Relaxed point defects in AlN3Fe2 (P3m1)

Each is one defect in a periodic cell, named by the atoms that it adds and removes. Nearby atoms may have rearranged, and its site needn't be the most stable one. Unless it was free, the lattice is the bulk crystal's, which may come from another functional.

One N vacancy (Al16Fe32N47, net moment 1 μB), relaxed in r2SCAN+rVV10:
95
Lattice="-3.1036 5.3719 -7.7323 -3.1036 -5.3985 -7.7512 -15.5179 -16.1688 -7.77" pbc="T T T"
Fe -20.199 -17.059 -20.689
Fe -17.111 -11.694 -20.678
N -18.651 -14.397 -18.753
N -17.083 -11.699 -18.746
Fe -18.641 -12.586 -18.096
N -18.629 -17.972 -16.128
N -17.07 -15.276 -16.131
N -18.631 -12.586 -16.117
N -15.524 -12.59 -16.12
N -17.065 -9.898 -16.113
N -13.959 -9.899 -16.114
N -12.42 -7.21 -16.101
N -10.854 -4.511 -16.092
Al -18.628 -16.172 -15.573
Al -17.076 -13.484 -15.548
Al -15.511 -10.798 -15.546
Al -13.974 -8.108 -15.531
N -17.102 -18.891 -13.646
N -15.511 -16.189 -13.645
N -17.087 -13.475 -13.642
N -13.988 -13.497 -13.64
N -15.49 -10.803 -13.64
N -12.392 -10.804 -13.633
N -14.001 -8.117 -13.624
N -10.874 -8.116 -13.623
N -12.397 -5.424 -13.622
N -9.285 -5.421 -13.63
N -7.78 -2.723 -13.627
N -6.184 -0.018 -13.609
Fe -17.126 -17.066 -12.955
Fe -15.492 -14.372 -12.943
Fe -13.993 -11.682 -12.939
Fe -10.894 -11.685 -12.935
Fe -15.504 -8.993 -12.929
Fe -12.385 -8.986 -12.933
Fe -10.888 -6.298 -12.926
Fe -9.275 -3.608 -12.916
Fe -7.793 -0.908 -12.916
N -15.509 -14.362 -11.012
N -12.407 -14.38 -11.008
N -13.965 -11.681 -11.006
N -10.867 -11.688 -11.004
N -12.42 -8.99 -11.004
N -9.312 -8.989 -11.019
N -10.863 -6.304 -10.992
N -7.787 -6.29 -11.034
N -9.29 -3.617 -10.989
N -6.195 -3.577 -10.998
N -7.754 -0.924 -10.99
N -4.661 -0.897 -10.999
Fe -13.966 -15.27 -10.364
Fe -15.518 -12.566 -10.358
Fe -12.415 -12.581 -10.355
Fe -13.972 -9.881 -10.359
Fe -10.868 -9.887 -10.355
Fe -4.672 0.879 -10.373
Fe -7.866 -9.958 -10.3
Fe -12.42 -7.189 -10.35
Fe -9.306 -7.204 -10.343
Fe -6.227 -6.982 -10.285
Fe -10.851 -4.505 -10.345
Fe -7.725 -4.514 -10.336
Fe -4.652 -4.478 -10.34
Fe -9.316 -1.818 -10.333
Fe -6.203 -1.791 -10.325
N -12.423 -12.578 -8.371
N -10.862 -9.886 -8.37
N -9.317 -7.195 -8.361
N -6.218 -7.198 -8.351
N -7.755 -4.501 -8.352
N -4.649 -4.497 -8.354
N -4.671 0.896 -8.389
N -6.207 -1.812 -8.344
Al -15.513 -16.165 -7.807
Al -13.975 -13.477 -7.807
Al -12.417 -10.783 -7.799
Al -9.312 -10.788 -7.794
Al -10.869 -8.093 -7.794
Al -7.767 -8.093 -7.789
Al -9.305 -5.401 -7.788
Al -6.205 -5.396 -7.788
Al -7.763 -2.711 -7.777
Al -4.653 -2.71 -7.77
Al -6.202 -0.014 -7.783
Al -4.666 2.678 -7.783
N -7.779 -8.102 -5.882
N -6.188 -5.41 -5.882
N -4.64 -2.732 -5.858
N -3.087 -0.002 -5.899
Fe -9.281 -8.979 -5.188
Fe -6.158 -3.6 -5.182
Fe -3.043 -3.608 -5.161
Fe -4.673 -0.903 -5.198
Fe -3.071 1.809 -5.178
N -1.548 -0.883 -3.271
